Relaxed structures from a DFT study of these cases:
- the sublimation Al2(C2H7N2)2(Me)4(s) → Al2(C2H7N2)2(Me)4(g) (C2H7N2 has SMILES CN(C)[NH-]); molecular crystal, 1 formula unit per primitive cell, hypothetical packing copied from the Ga analogue
- the sublimation 1/2 Al2(C2H7N2)2(Me)4(s) → AlC4H13N2(g) (C2H7N2 has SMILES CN(C)[NH-]); molecular crystal, 1 formula unit per primitive cell, hypothetical packing copied from the Ga analogue
- gaseous Al2(C2H7N2)2(Me)4 in the saturated vapor over solid Al2(C2H7N2)2(Me)4 (C2H7N2 has SMILES CN(C)[NH-]); molecular crystal, 1 formula unit per primitive cell, hypothetical packing copied from the Ga analogue
- gaseous AlC4H13N2 in the saturated vapor over solid Al2(C2H7N2)2(Me)4 (C2H7N2 has SMILES CN(C)[NH-]); molecular crystal, 1 formula unit per primitive cell, hypothetical packing copied from the Ga analogue
- gaseous Al2(C2H7N2)2(Me)4 (C2H7N2 has SMILES CN(C)[NH-]); 1 formula unit per primitive cell, hypothetical packing copied from the Ga analogue
- gaseous AlC4H13N2, the monomer of Al2(C2H7N2)2(Me)4 (C2H7N2 has SMILES CN(C)[NH-]); 1 formula unit per primitive cell, hypothetical packing copied from the Ga analogue

They can include metastable forms, forms that only their symmetry keeps from distorting, and reference structures, such as a clean host or a free molecule. Many lattices were held, and may come from another functional.

The crystal (AlC4H13N2), relaxed in rev-vdW-DF2 with the lattice free:
{"group": "P-1", "cell": {"a": 6.601, "b": 7.994, "c": 8.062, "alpha": 113.85, "beta": 95.4, "gamma": 106.64}, "sites": [["Al", "2i", 0.0085, 0.6972, 0.0844], ["C", "2i", 0.2066, 0.3852, 0.3447], ["C", "2i", 0.2195, 0.2545, 0.7796], ["C", "2i", 0.2434, 0.8955, 0.0581], ["C", "2i", 0.2514, 0.725, 0.4857], ["H", "2i", 0.1051, 0.2388, 0.234], ["H", "2i", 0.158, 0.1477, 0.6305], ["H", "2i", 0.1866, 0.835, 0.4785], ["H", "2i", 0.1902, 0.9837, 0.0002], ["H", "2i", 0.1968, 0.3874, 0.481], ["H", "2i", 0.2368, 0.7186, 0.6181], ["H", "2i", 0.313, 0.5863, 0.159], ["H", "2i", 0.3241, 0.3935, 0.7854], ["H", "2i", 0.325, 0.2012, 0.8446], ["H", "2i", 0.3398, 0.8257, 0.9662], ["H", "2i", 0.3584, 0.9997, 0.1947], ["H", "2i", 0.3785, 0.4137, 0.3323], ["H", "2i", 0.4269, 0.7722, 0.4837], ["N", "2i", 0.126, 0.5324, 0.3305], ["N", "2i", 0.1476, 0.5391, 0.1554]]}

A free molecule (2 Al, 8 C, 26 H and 4 N atoms), relaxed in rev-vdW-DF2:
40
pbc="F F F"
H 3.501 1.651 -0.716
H 2.153 1.997 -1.858
H 2.855 3.32 -0.891
H 3.022 1.822 1.744
H 2.401 3.482 1.441
H 1.355 2.282 2.243
H -3.501 -1.651 0.716
H -2.153 -1.997 1.858
H -2.855 -3.32 0.891
H -3.022 -1.822 -1.744
H -2.401 -3.482 -1.441
H -1.355 -2.282 -2.243
H 1.326 -0.977 3.114
H 0.706 -2.226 2.013
H -0.292 -1.642 3.358
H -1.348 2.455 1.288
H -0.94 2.082 2.973
H -2.367 1.349 2.234
H -1.326 0.977 -3.114
H -0.706 2.226 -2.013
H 0.292 1.642 -3.358
H 1.348 -2.455 -1.288
H 0.94 -2.082 -2.973
H 2.367 -1.349 -2.234
H 2.058 0.066 0.396
H -2.058 -0.066 -0.396
N 1.588 2.03 0.168
N -1.588 -2.03 -0.168
C 2.578 2.256 -0.879
C 2.121 2.419 1.468
C -2.578 -2.256 0.879
C -2.121 -2.419 -1.468
C 0.422 -1.323 2.581
C -1.32 1.644 2.035
C -0.422 1.323 -2.581
C 1.32 -1.644 -2.035
N 1.209 0.633 0.191
N -1.209 -0.633 -0.191
Al -0.273 0.098 1.403
Al 0.273 -0.098 -1.403

A free molecule (2 Al, 8 C, 26 H and 4 N atoms), relaxed in rev-vdW-DF2:
40
pbc="F F F"
H 3.244 -2.058 -0.765
H 1.861 -2.929 -0.012
H 2.405 -3.381 -1.648
H 1.04 -0.443 -3.281
H 2.75 -0.562 -2.732
H 1.939 -1.966 -3.508
H -3.162 2.211 0.873
H -1.772 2.992 0.037
H -2.21 3.497 1.69
H -2.672 0.726 2.825
H -1.743 2.085 3.547
H -0.951 0.506 3.307
H -0.122 3.385 -1.651
H 1.381 2.539 -2.028
H 0.987 2.933 -0.342
H -1.73 -0.99 -2.319
H -1.281 0.263 -3.489
H -2.581 0.569 -2.333
H -0.054 -3.454 1.398
H -1.537 -2.594 1.826
H -1.118 -2.843 0.118
H 1.18 -0.559 3.535
H 2.486 -0.808 2.373
H 1.698 0.779 2.491
H 2 -0.003 -0.504
H -2.049 0.088 0.581
N 1.303 -1.602 -1.546
N -1.214 1.658 1.566
C 2.256 -2.537 -0.959
C 1.786 -1.113 -2.832
C -2.141 2.637 1.009
C -1.672 1.215 2.878
C 0.554 2.589 -1.297
C -1.588 0.097 -2.443
C -0.696 -2.604 1.11
C 1.511 -0.309 2.513
N 1.089 -0.489 -0.646
N -1.107 0.521 0.674
Al -0.317 0.828 -1.125
Al 0.244 -0.872 1.11

A free molecule (1 Al, 4 C, 13 H and 2 N atoms), relaxed in rev-vdW-DF2:
20
pbc="F F F"
H -0.727 0.765 -1.362
H -2.847 1.086 -0.105
H -2.473 -0.471 0.708
H -2.703 1.011 1.686
H -1.025 2.87 -0.074
H -0.984 2.694 1.715
H 0.51 2.45 0.758
H 2.634 -1.386 -2.418
H 1.044 -1.012 -3.116
H 1.374 -2.621 -2.44
H 1.087 -1.145 2.029
H 2.675 -1.493 1.299
H 1.414 -2.727 1.278
N -0.316 0.332 -0.519
N -0.865 0.872 0.677
Al 0.94 -0.951 -0.525
C -2.298 0.613 0.744
C -0.578 2.297 0.773
C 1.549 -1.542 -2.294
C 1.588 -1.642 1.186

A free molecule (1 Al, 4 C, 13 H and 2 N atoms), relaxed in rev-vdW-DF2:
20
pbc="F F F"
H 0.744 -2 0.849
H -1.888 -1.125 -1.113
H -0.872 -0.628 -2.507
H -0.719 -2.287 -1.812
H 1.705 -1.92 -1.376
H 1.53 -0.313 -2.156
H 2.197 -0.429 -0.499
H 1.215 2.02 2.415
H 1.364 2.517 0.73
H 2.3 1.133 1.334
H -2.182 2.106 0.554
H -2.295 1.371 2.155
H -2.803 0.447 0.733
N -0.039 -1.359 0.694
N 0.116 -0.722 -0.645
Al -0.212 0.474 0.938
C -0.902 -1.222 -1.58
C 1.467 -0.853 -1.2
C 1.319 1.632 1.387
C -2.046 1.158 1.101
